Relaxed point defects in EuB2O4 (Pbcn)

Each is one defect in a periodic cell, named by the atoms that it adds and removes. Nearby atoms may have rearranged, and its site needn't be the most stable one. Unless it was free, the lattice is the bulk crystal's, which may come from another functional.

One B vacancy (B31Eu16O64, net moment 109 μB), relaxed in r2SCAN:
111
Lattice="0 8.6794 -6.5334 0 0 -13.0667 -12.0439 17.3588 -13.0667" pbc="T T T"
O -10.95 22.861 -28.824
O -9.515 21.038 -28.579
B -9.705 22.427 -28.641
Eu -12.028 20.563 -27.759
Eu -12.042 24.936 -27.818
O -11.424 20.666 -25.66
O -7.131 18.407 -25.527
B -9.673 16.642 -25.271
O -9.453 17.987 -24.966
B -8.263 18.745 -24.861
Eu -11.936 18.739 -24.615
Eu -11.859 22.65 -24.626
Eu -6.006 16.329 -24.487
O -8.302 19.858 -24.08
O -4.937 14.043 -23.411
B -8.336 20.165 -22.577
B -9.604 22.415 -22.624
O -10.945 18.475 -22.259
O -10.958 22.801 -22.337
O -7.118 16.328 -22.231
O -9.436 21.028 -22.245
O -8.558 14.516 -21.953
B -8.371 15.909 -22.041
B -9.68 18.076 -22.048
O -9.514 16.671 -21.895
O -8.558 18.833 -21.895
Eu -11.947 24.786 -21.351
Eu -11.755 20.652 -21.326
Eu -6.091 14.054 -21.129
O -3.47 10.216 -20.6
B -3.675 11.602 -20.455
O -1.084 9.802 -20.309
O -4.921 12.003 -20.2
O -10.898 16.16 -19.074
O -10.917 20.555 -18.987
B -9.659 16.602 -18.862
O -7.096 18.392 -18.935
O -7.2 13.935 -18.803
O -8.508 15.846 -18.76
B -8.356 18.791 -18.766
O -9.496 18.001 -18.718
B -9.675 20.963 -18.74
O -8.552 20.169 -18.559
B -8.37 14.464 -18.383
Eu -12.037 18.497 -18.017
Eu -12.034 22.871 -18.006
Eu -5.999 11.97 -17.904
Eu -6.003 16.343 -17.942
O -9.356 13.945 -17.606
O -3.486 7.149 -17.295
O -2.52 9.309 -17.319
B -2.328 7.924 -17.181
O -3.467 11.475 -17.218
B -3.692 5.767 -17.132
B -3.655 10.084 -17.126
O -1.098 7.476 -16.972
O -4.903 9.661 -16.917
O -4.901 14.042 -16.924
O -10.94 18.502 -15.78
O -7.009 11.926 -15.689
O -7.082 16.365 -15.704
B -9.688 18.087 -15.592
B -8.367 20.265 -15.564
B -8.336 15.901 -15.537
O -9.482 16.71 -15.47
O -8.55 18.879 -15.479
O -8.535 14.55 -15.399
Eu -6.12 9.788 -14.703
Eu -6.135 13.947 -14.733
O -2.555 3.726 -14.1
O -2.574 8.054 -14.088
B -2.363 5.118 -13.956
O -3.525 5.886 -14.035
O -3.479 10.226 -14.013
B -3.711 7.277 -13.908
B -2.34 9.436 -13.917
O -1.126 5.559 -13.797
B -3.667 11.607 -13.845
O -4.954 7.689 -13.66
O -1.084 9.816 -13.708
O -4.916 12.014 -13.611
O -10.901 16.24 -12.526
O -7.098 14.029 -12.419
B -8.347 14.451 -12.218
O -9.48 13.666 -12.051
O -8.538 15.831 -12.08
Eu -6.013 12.004 -11.391
O -3.446 7.139 -10.787
O -2.536 9.318 -10.782
O -2.515 4.963 -10.711
B -2.305 7.927 -10.666
O -3.488 11.483 -10.737
B -3.647 5.756 -10.608
B -3.674 10.093 -10.612
B -2.327 3.584 -10.523
O -1.051 7.537 -10.498
O -4.919 9.679 -10.383
O -1.103 3.157 -10.253
O -7.106 12.012 -9.138
Eu -6.057 9.7 -8.118
O -2.56 8.03 -7.6
O -3.486 5.863 -7.497
O -2.529 3.706 -7.431
B -2.336 5.089 -7.351
B -3.688 7.249 -7.386
B -2.333 9.408 -7.437
O -1.088 5.52 -7.162
O -4.922 7.675 -7.118
O -2.563 4.978 -4.238
B -2.344 3.594 -4.124
O -1.089 3.189 -3.981
